Relaxed structures: P63mc CdBr2(0001) [4H polytype] on Fm-3m RbBr(100)

5 cells of CdBr2(0001) on 3 of RbBr(100), with [1-100] along [001]; the film is strained by +3.1% and −0.8% in the plane and −0.7% along its normal. The learned potential PET-MAD placed the film on the substrate, for up to three pairs of terminations. DFT then relaxed up to 6 Å on each side of the interface, with the rest of the substrate held and the rest of the film rigid, and the same atoms of each slab alone.

The interface (58 Br, 20 Cd and 18 Rb atoms), relaxed in r2SCAN+rVV10:
96
Lattice="4.8483 4.8483 0 -9.6966 4.8483 0 0 0 56" pbc="T T F"
Rb -2.424 2.425 6.865
Rb 2.424 2.425 6.865
Br -4.849 4.847 6.865
Br -0.001 4.847 6.865
Br 4.847 4.847 6.865
Rb -2.424 7.273 6.865
Br -2.429 2.424 10.287
Br 2.419 2.424 10.287
Rb -9.685 4.857 10.279
Rb -4.837 4.857 10.279
Rb 0.011 4.857 10.279
Br -2.429 7.272 10.287
Br 0 0 13.719
Rb -2.424 2.424 13.719
Rb 2.424 2.424 13.719
Br -4.848 4.848 13.719
Br 0 4.848 13.719
Rb -2.424 7.272 13.719
Rb 0 0 17.147
Br -2.424 2.424 17.147
Br 2.424 2.424 17.147
Rb -4.848 4.848 17.147
Rb 0 4.848 17.147
Br -2.424 7.272 17.147
Rb -2.397 2.423 20.584
Br -9.674 4.843 20.595
Br -4.827 4.84 20.594
Br 0.028 4.848 20.587
Rb -7.249 7.267 20.585
Rb -2.404 7.266 20.586
Br -2.368 2.443 23.996
Rb -9.664 4.844 24.015
Rb -4.817 4.842 24.014
Rb 0.038 4.85 23.999
Br -7.245 7.264 23.997
Br -2.401 7.258 23.999
Br 0.305 2.093 27.318
Br -2.594 5.003 27.318
Br 1.261 5.948 27.332
Br -6.452 4.072 27.359
Br -5.47 7.931 27.352
Cd -1.942 2.749 28.841
Cd 1.932 3.713 28.869
Cd -8.734 4.696 28.909
Cd -4.841 5.656 28.912
Cd -0.976 6.621 28.875
Br -4.19 3.384 30.416
Br -0.333 4.356 30.414
Br 3.54 5.346 30.415
Br -7.116 6.322 30.428
Br -3.218 7.273 30.432
Br 0.369 2.147 33.553
Br -6.418 4.086 33.553
Br -2.54 5.056 33.553
Br 1.339 6.026 33.553
Br -5.449 7.965 33.553
Cd -4.158 3.439 35.1
Cd -0.279 4.409 35.1
Cd 3.599 5.378 35.1
Cd -7.067 6.348 35.1
Cd -3.188 7.318 35.1
Br -1.893 2.793 36.649
Br 1.986 3.763 36.649
Br -8.681 4.733 36.649
Br -4.802 5.702 36.649
Br -0.923 6.672 36.649
Br 0.361 2.138 39.81
Br -6.427 4.077 39.81
Br -2.548 5.047 39.81
Br 1.33 6.017 39.81
Br -5.457 7.956 39.81
Cd -1.9 2.785 41.363
Cd 1.979 3.754 41.363
Cd -8.687 4.724 41.363
Cd -4.809 5.694 41.363
Cd -0.93 6.663 41.363
Br -4.166 3.431 42.917
Br -0.287 4.401 42.917
Br 3.591 5.371 42.917
Br -7.075 6.34 42.917
Br -3.196 7.31 42.917
Br 0.395 2.172 46.039
Br -6.392 4.111 46.039
Br -2.514 5.081 46.039
Br 1.365 6.05 46.039
Br -5.423 7.99 46.039
Cd -4.133 3.462 47.578
Cd -0.255 4.432 47.578
Cd 3.624 5.401 47.578
Cd -7.042 6.371 47.578
Cd -3.164 7.341 47.578
Br -1.872 2.814 49.118
Br 2.007 3.784 49.118
Br -8.659 4.753 49.118
Br -4.781 5.723 49.118
Br -0.902 6.693 49.118

The strained slab of P63mc CdBr2(0001) [4H polytype] alone (40 Br and 20 Cd atoms), relaxed in r2SCAN+rVV10:
60
Lattice="4.8483 4.8483 0 -9.6966 4.8483 0 0 0 35.84" pbc="T T F"
Br 0.33 2.094 7.027
Br -6.458 4.033 7.026
Br -2.579 5.002 7.027
Br 1.299 5.971 7.029
Br -5.487 7.91 7.027
Cd -1.932 2.741 8.57
Cd 1.948 3.71 8.572
Cd -8.719 4.682 8.568
Cd -4.84 5.651 8.57
Cd -0.963 6.621 8.571
Br -4.192 3.388 10.111
Br -0.314 4.358 10.111
Br 3.566 5.328 10.11
Br -7.1 6.295 10.113
Br -3.224 7.268 10.107
Br 0.374 2.143 13.25
Br -6.414 4.082 13.25
Br -2.535 5.051 13.25
Br 1.343 6.021 13.25
Br -5.444 7.96 13.25
Cd -4.154 3.435 14.796
Cd -0.275 4.404 14.796
Cd 3.604 5.374 14.796
Cd -7.062 6.343 14.796
Cd -3.184 7.313 14.796
Br -1.888 2.789 16.345
Br 1.99 3.759 16.345
Br -8.676 4.729 16.345
Br -4.797 5.698 16.345
Br -0.919 6.668 16.345
Br 0.365 2.134 19.506
Br -6.422 4.073 19.506
Br -2.544 5.043 19.506
Br 1.335 6.012 19.506
Br -5.453 7.952 19.506
Cd -1.895 2.78 21.059
Cd 1.983 3.75 21.059
Cd -8.683 4.72 21.059
Cd -4.804 5.689 21.059
Cd -0.926 6.659 21.059
Br -4.161 3.427 22.613
Br -0.283 4.397 22.613
Br 3.596 5.366 22.613
Br -7.07 6.336 22.613
Br -3.192 7.306 22.613
Br 0.4 2.167 25.735
Br -6.388 4.106 25.735
Br -2.509 5.076 25.735
Br 1.369 6.046 25.735
Br -5.418 7.985 25.735
Cd -4.129 3.458 27.275
Cd -0.25 4.427 27.275
Cd 3.628 5.397 27.275
Cd -7.038 6.367 27.275
Cd -3.159 7.336 27.275
Br -1.867 2.81 28.814
Br 2.011 3.779 28.814
Br -8.655 4.749 28.814
Br -4.776 5.719 28.814
Br -0.898 6.688 28.814
